Relaxed point defects in Zn2GaLiO4 (I-4)

Each is one defect in a periodic cell, named by the atoms that it adds and removes. Nearby atoms may have rearranged, and its site needn't be the most stable one. Unless it was free, the lattice is the bulk crystal's, which may come from another functional.

Li in place of one Zn atom (Ga20Li21O80Zn39, charge -1), relaxed in r2SCAN:
160
Lattice="8.9408 4.4704 -8.9721 4.4704 -8.9408 -8.9721 -4.4704 8.9408 -8.9721" pbc="T T T"
O 7.867 5.541 -23.501
Zn 6.715 2.238 -22.446
Zn 6.71 6.712 -22.433
O 5.544 1.078 -21.35
O 10.012 1.061 -21.339
O 7.878 3.396 -21.343
O 5.535 5.549 -21.343
Zn 6.709 0.001 -20.19
Zn 11.182 -0.02 -20.177
Li 4.47 2.234 -20.186
Li 8.944 2.229 -20.187
Zn 6.708 4.472 -20.191
Li 4.47 6.713 -20.185
O 10.106 -1.173 -19.017
O 3.312 1.179 -19.036
O 7.781 1.168 -19.024
O 5.639 3.301 -19.029
O 3.312 5.646 -19.028
O 7.778 5.642 -19.026
O 5.631 7.774 -19.024
Ga 11.211 -2.263 -17.955
Zn 4.452 0 -17.95
Li 0.003 0.002 -17.944
Zn 8.951 -0.008 -17.941
Ga 2.206 2.201 -17.93
Ga 6.705 2.232 -17.943
Zn 4.462 4.461 -17.944
Ga 2.235 6.705 -17.942
Ga 6.702 6.707 -17.943
Zn 4.469 8.96 -17.936
O 10.107 -3.3 -16.861
O 3.304 -1.169 -16.861
O 7.765 -1.159 -16.858
O 1.179 1.146 -16.854
O 5.637 1.161 -16.862
O 10.111 1.169 -16.855
O 3.296 3.306 -16.869
O 7.769 3.308 -16.859
O 1.169 5.636 -16.856
O 5.638 5.63 -16.861
O 3.302 7.775 -16.858
O 5.649 10.1 -16.85
O 3.288 12.265 -16.852
Li 11.2 -4.47 -15.726
Zn 4.461 -2.239 -15.709
Zn 8.95 -2.231 -15.709
Li 2.213 0 -15.727
Li 6.699 0 -15.701
Zn 0.016 2.192 -15.74
Zn 4.45 2.229 -15.709
Zn 8.939 2.237 -15.694
Li 2.23 4.46 -15.703
Li 6.7 4.467 -15.698
Zn 4.47 6.703 -15.696
Li 2.24 8.952 -15.704
Zn 4.454 11.219 -15.742
O 10.019 -5.525 -14.542
O 3.402 -3.412 -14.539
O 7.872 -3.4 -14.543
O 1.073 -1.071 -14.53
O 5.539 -1.071 -14.543
O 10.009 -1.058 -14.537
O 3.392 1.054 -14.542
O 7.861 1.065 -14.542
O 1.058 3.402 -14.544
O 5.532 3.399 -14.547
O 3.395 5.53 -14.539
O 7.867 5.532 -14.542
O 1.075 7.881 -14.539
O 5.548 7.868 -14.536
O 3.413 10.009 -14.546
Ga 4.476 -4.474 -13.455
Ga 8.945 -4.465 -13.46
Zn 2.23 -2.243 -13.462
Zn 6.706 -2.236 -13.457
Ga 0 0 -13.461
Ga 4.466 -0.006 -13.46
Ga 8.935 0.004 -13.454
Zn 2.225 2.232 -13.473
Zn 6.698 2.24 -13.451
Ga -0.004 4.469 -13.461
Ga 4.472 4.467 -13.452
Zn 2.235 6.706 -13.457
Ga -0.001 8.945 -13.452
Ga 4.474 8.943 -13.462
Zn 6.708 6.696 -13.441
O 3.416 -5.548 -12.373
O 7.883 -5.539 -12.376
O 5.541 -3.402 -12.371
O 3.406 -1.08 -12.372
O 7.87 -1.069 -12.371
O 1.062 1.074 -12.371
O 5.528 1.068 -12.376
O 9.995 1.078 -12.372
O -1.071 3.409 -12.367
O 3.397 3.392 -12.378
O 7.871 3.396 -12.383
O 1.06 5.545 -12.374
O 5.539 5.528 -12.369
O -1.068 7.884 -12.369
O 3.411 7.866 -12.375
Li 4.471 -6.727 -11.188
Zn 6.71 -4.48 -11.205
Li 4.471 -2.243 -11.213
Zn 2.234 -0.003 -11.219
Zn 6.701 0.009 -11.205
Li -0.003 2.241 -11.215
Li 4.471 2.236 -11.215
Li 8.94 2.261 -11.191
Zn -2.241 4.491 -11.204
Zn 2.233 4.471 -11.217
Zn 6.749 4.487 -11.173
Li -0.01 6.711 -11.21
Li 4.482 6.701 -11.21
Zn -2.277 8.926 -11.173
O 5.64 -5.636 -10.053
O 3.31 -3.304 -10.051
O 1.163 -1.173 -10.054
O 5.629 -1.177 -10.056
O 3.302 1.169 -10.058
O 7.771 1.166 -10.054
O 1.16 3.303 -10.053
O 5.629 3.292 -10.066
O 3.305 5.64 -10.057
O 7.794 5.652 -10.062
O -3.324 7.761 -10.061
O 1.166 7.773 -10.057
O -1.165 5.645 -10.045
Zn 4.471 -4.489 -8.962
Ga 2.239 -2.237 -8.97
Zn 0.001 0 -8.971
Zn 4.479 0.009 -8.973
Ga 2.237 2.239 -8.972
Ga 6.734 2.271 -8.959
Zn -0.009 4.479 -8.97
Zn 4.49 4.472 -8.979
Ga -2.27 6.735 -8.984
Ga 2.235 6.706 -8.972
O 3.292 -5.629 -7.876
O 3.303 -1.16 -7.89
O 1.173 1.163 -7.887
O 5.644 1.165 -7.898
O -1.17 3.302 -7.885
O 3.304 3.31 -7.891
O 1.176 5.63 -7.886
Li 2.237 -4.471 -6.726
Zn 4.47 -2.233 -6.724
Li 2.241 0.003 -6.726
Zn 0.002 2.233 -6.723
Zn 4.491 2.241 -6.738
Li -2.236 4.471 -6.728
Li 2.243 4.471 -6.729
O 3.393 -3.397 -5.563
O 1.075 -1.062 -5.57
O 3.41 1.072 -5.575
O 1.08 3.406 -5.571
Zn 2.233 -2.226 -4.468
Ga 0 0 -4.48
Zn 2.243 2.231 -4.481
O 1.072 1.074 -3.412
